Relaxed structures from a DFT study of the reaction O-H* + SnI4 → O-SnI3* + HI (first ligand exchange) on hydroxylated β-Ga2O3(010), with 5.8 terminal OH and 5.8 bridging OH per nm²

They can include metastable forms and reference structures, such as a clean host or a free molecule. Learned potentials proposed many of the starting structures, and made any amorphous part.

A slab (Ga48H31I3O88Sn), relaxed in r2SCAN+rVV10 with the first 64 atoms held:
171
Lattice="11.595 0 0 -2.9132 11.8541 0 0 0 30" pbc="T T F"
H 0.086 2.013 6
H 5.876 2.017 6.003
H 3.481 5.823 6.08
H 9.279 5.826 6.08
H 0.776 6.104 6.14
H 6.575 6.106 6.142
H 3.143 9.469 6.338
H 8.938 9.467 6.337
O 2.661 6.245 6.365
O 8.458 6.245 6.366
O -0.102 5.953 6.536
O 5.697 5.956 6.537
O 2.764 10.25 6.752
O 8.56 10.249 6.75
O -0.211 1.915 6.909
O 5.583 1.913 6.912
H -0.789 7.461 7.335
H 5.008 7.463 7.335
H 4.661 0.448 7.402
H 10.461 0.448 7.402
H -1.98 11.414 7.382
H 3.818 11.414 7.382
H 4.384 3.201 7.571
H 10.173 3.206 7.567
Ga 0.117 4.928 8.009
Ga 5.914 4.929 8.009
Ga 2.827 6.977 7.999
Ga 8.624 6.977 8
O 1.466 0.061 8.066
O 7.263 0.061 8.067
O -1.32 7.886 8.054
O 4.477 7.888 8.054
O 1.3 11.826 8.139
O 7.098 11.827 8.137
O 1.547 3.789 8.156
O 7.344 3.789 8.156
O 4.306 3.982 8.152
O 10.102 3.982 8.155
O 1.374 8.075 8.207
O 7.172 8.075 8.207
Ga 1.709 9.922 8.244
Ga 7.506 9.922 8.243
Ga 1.116 1.959 8.26
Ga 6.912 1.959 8.261
Ga 2.921 4.041 9.534
Ga 8.717 4.042 9.535
Ga 4.236 1.048 9.645
Ga 10.034 1.049 9.644
O 2.686 2.036 9.598
O 8.483 2.036 9.598
O 0.06 5.902 9.586
O 5.857 5.903 9.587
O 2.857 5.961 9.554
O 8.654 5.961 9.555
Ga -0.029 7.827 9.558
Ga 5.768 7.827 9.558
O 0.17 9.835 9.603
O 5.967 9.835 9.604
Ga -1.381 10.825 9.586
Ga 4.416 10.825 9.586
O 2.834 9.941 9.747
O 8.632 9.941 9.747
O 0.026 1.931 9.768
O 5.823 1.93 9.769
O 4.152 3.974 11.045
O -1.296 7.875 11.041
O 4.512 7.883 11.044
O 1.541 3.846 11.126
O 7.342 3.852 11.134
O 9.946 3.989 11.055
Ga -0.032 4.839 11.067
Ga 5.761 4.839 11.074
Ga 2.905 7.008 11.066
Ga 8.692 6.989 11.095
O 1.333 8.016 11.137
O 7.127 8.005 11.14
O 4.276 0.047 11.188
O 10.073 0.047 11.188
Ga 1.329 1.868 11.212
Ga 7.128 1.871 11.219
Ga 1.551 9.993 11.215
Ga 7.346 9.986 11.207
O -1.404 11.814 11.152
O 4.399 11.815 11.156
O 2.775 2.051 12.64
Ga 2.985 4.044 12.557
Ga 8.778 4.056 12.567
O 0.052 5.901 12.569
O 5.841 5.888 12.583
O 2.818 5.962 12.576
O 8.618 5.972 12.636
Ga -0.125 7.817 12.552
Ga 5.683 7.806 12.577
O 5.897 9.8 12.646
Ga 4.359 1.067 12.729
Ga 10.146 1.053 12.737
O 0.161 1.927 12.739
O 5.976 1.923 12.743
O 8.579 2.064 12.656
O 0.095 9.796 12.651
O 8.502 9.931 12.734
Ga -1.48 10.796 12.695
Ga 4.33 10.812 12.711
O 2.71 9.957 12.75
O 4.276 3.992 14.006
O 10.072 4.013 14.029
O -1.398 7.827 14.034
O 4.396 7.855 14.017
O 1.634 3.897 14.129
Ga 0.077 4.864 14.074
Ga 5.856 4.889 14.115
Ga 2.819 6.96 14.117
Ga 1.421 1.881 14.214
Ga 7.235 1.893 14.246
O 7.417 3.905 14.167
Ga 8.6 6.954 14.217
O 7.034 7.926 14.175
O 1.274 7.976 14.151
Ga 1.466 9.991 14.243
Ga 7.23 9.952 14.22
O -1.421 11.807 14.238
O 10.09 0.033 14.271
O 4.283 0.058 14.265
O 4.39 11.834 14.255
Ga 3.158 4.001 15.507
Ga 8.937 4.019 15.512
Ga -0.221 7.854 15.466
O 5.862 1.967 15.65
O 2.763 2.151 15.604
O 8.649 2.179 15.609
O 2.811 5.889 15.633
O 5.857 5.944 15.645
O 0.138 5.967 15.564
Ga 5.485 7.853 15.57
O 0.064 9.701 15.611
O 5.841 9.704 15.576
O 8.613 9.78 15.615
O 0.098 2.011 15.696
Ga 10.072 1.038 15.834
Ga 4.225 1.076 15.824
O 8.664 5.905 15.759
O 2.747 9.954 15.772
Ga -1.409 10.79 15.786
Ga 4.419 10.833 15.819
H -0.221 5.472 16.328
H 3.335 6.431 16.316
H 0.657 1.748 16.45
H 5.992 2.625 16.352
H 5.395 5.441 16.36
H 8.141 9.727 16.466
H 2.208 10.4 16.473
O 4.382 4.037 16.903
O 4.236 7.554 16.925
O 10.183 4.415 17.019
O -1.162 7.623 17.115
H 3.741 8.337 17.187
O 4.397 0.019 17.279
O -1.407 11.715 17.332
O 10.303 0.179 17.392
O 4.634 11.59 17.432
H 6.76 0.198 17.739
H 10.339 3.748 17.701
H -2.306 11.728 17.706
H 0.621 11.761 17.708
H 4.062 4.23 17.789
Sn 9.031 6.133 17.804
H -0.935 8.223 17.837
H 6.513 11.832 17.764
I 7.288 8.189 18.412
I 7.276 4.042 18.5
I -1.001 6.044 20.081

A slab (Ga48H31I3O88Sn), relaxed in r2SCAN+rVV10 with the first 64 atoms held:
171
Lattice="11.595 0 0 -2.9132 11.8541 0 0 0 30" pbc="T T F"
H 0.086 2.013 6
H 5.876 2.017 6.003
H 3.481 5.823 6.08
H 9.279 5.826 6.08
H 0.776 6.104 6.14
H 6.575 6.106 6.142
H 3.143 9.469 6.338
H 8.938 9.467 6.337
O 2.661 6.245 6.366
O 8.458 6.245 6.366
O -0.102 5.953 6.536
O 5.697 5.956 6.538
O 8.56 10.249 6.75
O 2.764 10.25 6.752
O -0.211 1.915 6.909
O 5.583 1.913 6.912
H -0.789 7.461 7.334
H 5.008 7.463 7.335
H 4.661 0.448 7.402
H 10.461 0.448 7.402
H -1.98 11.414 7.382
H 3.818 11.414 7.382
H 4.384 3.201 7.571
H 10.173 3.206 7.567
Ga 0.117 4.928 8.009
Ga 5.914 4.929 8.009
Ga 2.827 6.977 7.999
Ga 8.624 6.977 8
O 1.466 0.061 8.066
O 7.262 0.062 8.067
O -1.32 7.886 8.054
O 4.476 7.888 8.054
O 1.3 11.826 8.138
O 7.098 11.827 8.137
O 1.547 3.789 8.156
O 7.344 3.789 8.156
O 4.306 3.982 8.152
O 10.102 3.982 8.155
O 1.374 8.075 8.206
O 7.172 8.075 8.206
Ga 1.709 9.922 8.244
Ga 7.506 9.922 8.244
Ga 1.116 1.959 8.26
Ga 6.912 1.959 8.261
Ga 2.921 4.041 9.534
Ga 8.717 4.042 9.535
Ga 4.236 1.048 9.644
Ga 10.034 1.049 9.644
O 2.686 2.036 9.598
O 8.483 2.036 9.598
O 0.06 5.902 9.586
O 5.857 5.903 9.587
O 2.857 5.961 9.554
O 8.654 5.961 9.554
Ga -0.03 7.827 9.558
Ga 5.768 7.827 9.558
O 0.17 9.834 9.603
O 5.967 9.835 9.604
Ga -1.381 10.825 9.586
Ga 4.416 10.825 9.586
O 2.834 9.941 9.747
O 8.632 9.941 9.747
O 0.026 1.931 9.768
O 5.823 1.93 9.769
O -1.294 7.886 11.036
O 4.509 7.871 11.045
O 1.542 3.848 11.131
O 7.338 3.856 11.137
O 4.158 3.987 11.05
O 9.942 3.98 11.055
Ga -0.039 4.836 11.067
Ga 5.767 4.86 11.103
Ga 2.894 7.009 11.057
Ga 8.699 7.003 11.072
O 1.328 8.017 11.134
O 7.127 8.007 11.137
O 4.276 0.05 11.187
O 10.068 0.048 11.187
Ga 1.327 1.872 11.22
Ga 7.124 1.875 11.216
Ga 1.545 9.994 11.209
Ga 7.345 9.992 11.21
O -1.401 11.819 11.153
O 4.393 11.815 11.155
Ga 2.992 4.045 12.555
Ga 8.769 4.054 12.576
O 0.043 5.904 12.564
O 5.842 5.888 12.638
O 2.811 5.962 12.569
O 8.616 5.97 12.594
Ga -0.132 7.825 12.563
Ga 5.684 7.803 12.562
O 0.089 9.814 12.637
O 5.89 9.789 12.644
Ga 4.351 1.07 12.725
Ga 10.142 1.066 12.73
O 0.167 1.917 12.739
O 5.964 1.933 12.742
O 2.778 2.068 12.66
O 8.564 2.062 12.653
O 2.706 9.938 12.741
O 8.506 9.938 12.736
Ga -1.483 10.818 12.709
Ga 4.323 10.804 12.704
O 4.274 4.034 14.037
O 10.059 4.003 14.017
O 4.394 7.842 14.031
O -1.415 7.867 14.016
Ga 0.047 4.888 14.08
Ga 2.787 6.999 14.076
Ga 8.613 6.954 14.147
O 1.235 7.97 14.132
O 10.061 0.02 14.241
Ga 7.22 1.892 14.231
O 1.604 3.891 14.155
O 7.428 3.927 14.194
Ga 5.869 4.91 14.214
O 7.055 7.946 14.154
Ga 1.432 9.977 14.219
Ga 7.246 9.959 14.223
O 4.365 11.815 14.25
O 4.274 0.052 14.255
Ga 1.395 1.885 14.261
O -1.429 11.827 14.261
Ga 3.113 4.014 15.475
Ga 5.551 7.845 15.499
Ga -0.291 7.863 15.524
O 5.83 2.033 15.626
O 8.592 2.132 15.596
O 2.793 2.177 15.641
Ga 8.98 3.984 15.566
O 2.755 5.897 15.573
O 0.096 5.965 15.575
O 0.049 9.712 15.578
O 5.819 9.682 15.587
O 0.029 1.941 15.653
O 8.663 5.898 15.686
O 2.736 9.866 15.724
O 8.545 9.889 15.715
Ga 10.014 0.998 15.818
Ga 4.236 1.054 15.815
O 5.838 5.962 15.757
Ga -1.406 10.804 15.814
Ga 4.375 10.797 15.8
H -0.084 2.75 16.198
H -0.347 5.471 16.307
H 3.129 6.397 16.328
H 9.188 6.401 16.377
H 6.277 2.201 16.473
H 8.009 10.237 16.465
H 2.198 10.251 16.451
O 10.416 4.023 16.81
O 4.314 7.446 17.021
O -1.278 7.501 17.034
O 4.107 4.232 17.11
O 4.461 0.042 17.292
O 7.303 11.82 17.281
O -1.221 11.546 17.437
O 4.493 11.602 17.403
H -1.67 8.244 17.501
H 0.873 0.104 17.739
H 10.139 4.062 17.731
H 4.142 8.123 17.689
H 0.673 11.739 17.691
H 6.44 11.677 17.703
Sn 5.482 5.75 17.798
H 3.618 11.822 17.752
H 3.781 3.733 17.87
I 7.268 3.677 18.371
I 7.215 7.824 18.524
I 3.952 5.733 20.095

A slab (Ga48H31I3O88Sn), relaxed in r2SCAN+rVV10 with the first 64 atoms held:
171
Lattice="11.595 0 0 -2.9132 11.8541 0 0 0 30" pbc="T T F"
H 0.086 2.013 6
H 5.876 2.017 6.003
H 3.481 5.823 6.08
H 9.279 5.826 6.08
H 0.776 6.104 6.14
H 6.575 6.106 6.142
H 3.143 9.469 6.338
H 8.938 9.467 6.337
O 2.661 6.245 6.365
O 8.458 6.245 6.366
O -0.102 5.953 6.536
O 5.697 5.956 6.537
O 2.764 10.25 6.752
O 8.56 10.249 6.75
O -0.211 1.915 6.909
O 5.583 1.913 6.912
H -0.789 7.461 7.335
H 5.008 7.463 7.335
H 4.661 0.448 7.402
H 10.461 0.448 7.402
H -1.98 11.414 7.382
H 3.818 11.414 7.382
H 4.384 3.201 7.571
H 10.173 3.206 7.567
Ga 0.117 4.928 8.009
Ga 5.914 4.929 8.009
Ga 2.827 6.977 7.999
Ga 8.624 6.977 8
O 1.466 0.061 8.066
O 7.263 0.061 8.067
O -1.32 7.886 8.054
O 4.477 7.888 8.054
O 1.3 11.826 8.139
O 7.098 11.827 8.137
O 1.547 3.789 8.156
O 7.344 3.789 8.156
O 4.306 3.982 8.152
O 10.102 3.982 8.155
O 1.374 8.075 8.207
O 7.172 8.075 8.207
Ga 1.709 9.922 8.244
Ga 7.506 9.922 8.243
Ga 1.116 1.959 8.26
Ga 6.912 1.959 8.261
Ga 2.921 4.041 9.534
Ga 8.717 4.042 9.535
Ga 4.236 1.048 9.645
Ga 10.034 1.049 9.644
O 2.686 2.036 9.598
O 8.483 2.036 9.598
O 0.06 5.902 9.586
O 5.857 5.903 9.587
O 2.857 5.961 9.554
O 8.654 5.961 9.555
Ga -0.029 7.827 9.558
Ga 5.768 7.827 9.558
O 0.17 9.835 9.603
O 5.967 9.835 9.604
Ga -1.381 10.825 9.586
Ga 4.416 10.825 9.586
O 2.834 9.941 9.747
O 8.632 9.941 9.747
O 0.026 1.931 9.768
O 5.823 1.93 9.769
O 9.949 3.979 11.05
O -1.289 7.878 11.039
O 4.508 7.887 11.04
O 1.539 3.849 11.131
O 7.339 3.847 11.135
O 4.149 3.981 11.05
Ga -0.036 4.845 11.083
Ga 5.763 4.842 11.075
Ga 2.904 7.007 11.069
Ga 8.693 7.011 11.06
O 1.331 8.01 11.139
O 7.127 8.02 11.14
O 4.275 0.041 11.178
O 10.068 0.052 11.192
Ga 1.325 1.87 11.214
Ga 7.13 1.871 11.22
Ga 1.549 9.987 11.212
Ga 7.345 9.997 11.215
O -1.398 11.814 11.16
O 4.39 11.815 11.157
Ga 8.785 4.041 12.568
Ga 2.977 4.055 12.564
O 0.05 5.891 12.599
O 5.84 5.908 12.576
O 2.822 5.97 12.588
O 8.601 5.957 12.565
Ga -0.118 7.805 12.561
Ga 5.669 7.828 12.572
Ga 10.145 1.05 12.747
Ga 4.356 1.074 12.702
O 0.164 1.917 12.742
O 5.971 1.928 12.742
O 2.773 2.063 12.65
O 8.577 2.057 12.662
O 0.094 9.79 12.653
O 5.889 9.812 12.653
O 2.713 9.925 12.743
O 8.497 9.964 12.742
Ga -1.473 10.808 12.717
Ga 4.317 10.813 12.713
O 4.28 4.007 14.008
O 10.062 4.026 14.021
O -1.411 7.832 14.001
O 4.371 7.861 14.021
Ga 0.062 4.889 14.142
Ga 5.865 4.898 14.098
Ga 2.801 6.949 14.14
Ga 8.582 6.971 14.086
O 4.281 0.02 14.204
Ga 1.416 1.911 14.222
O 1.639 3.936 14.155
O 7.412 3.901 14.176
O 1.245 7.932 14.176
O 7.034 7.961 14.154
Ga 1.462 9.946 14.229
O 10.095 0.04 14.299
Ga 7.216 1.901 14.259
Ga 7.245 9.964 14.254
O -1.405 11.832 14.27
O 4.372 11.834 14.258
Ga 3.196 4.004 15.533
Ga 8.969 4.01 15.546
Ga -0.326 7.842 15.517
Ga 5.471 7.864 15.54
O 0.036 2.089 15.608
O 2.772 2.167 15.61
O 8.598 2.165 15.62
O 8.588 5.912 15.607
O 5.87 5.974 15.607
O 0.082 9.676 15.601
O 5.849 9.7 15.6
O 8.646 9.859 15.621
Ga 4.216 1.029 15.735
O 5.842 1.928 15.684
O 2.833 5.89 15.687
O 0.039 5.951 15.688
Ga 10.052 1.072 15.839
O 2.761 9.949 15.752
Ga -1.342 10.797 15.799
Ga 4.426 10.841 15.824
H 5.711 2.744 16.218
H 8.704 9.086 16.214
H 5.443 5.478 16.346
H 9.028 6.39 16.348
H -0.478 5.459 16.386
H 3.348 6.4 16.38
H 0.482 2.227 16.461
H 2.196 10.269 16.486
O 4.568 4.028 16.826
O -1.634 7.816 16.874
O 10.008 4.339 17.042
O 4.406 7.535 17.02
O 1.095 11.802 17.155
O 4.719 11.593 17.425
O -1.59 11.663 17.403
O 10.381 0.372 17.464
H 4.085 8.302 17.501
H 10.25 3.59 17.595
H -2.568 11.808 17.601
H 6.998 0.418 17.686
H 4.34 3.858 17.748
H -1.345 7.945 17.783
H 6.647 11.839 17.812
Sn 2.906 0.535 18.673
I 1.391 2.86 18.881
I 5.154 1.759 19.814
I -0.49 10.382 20.403
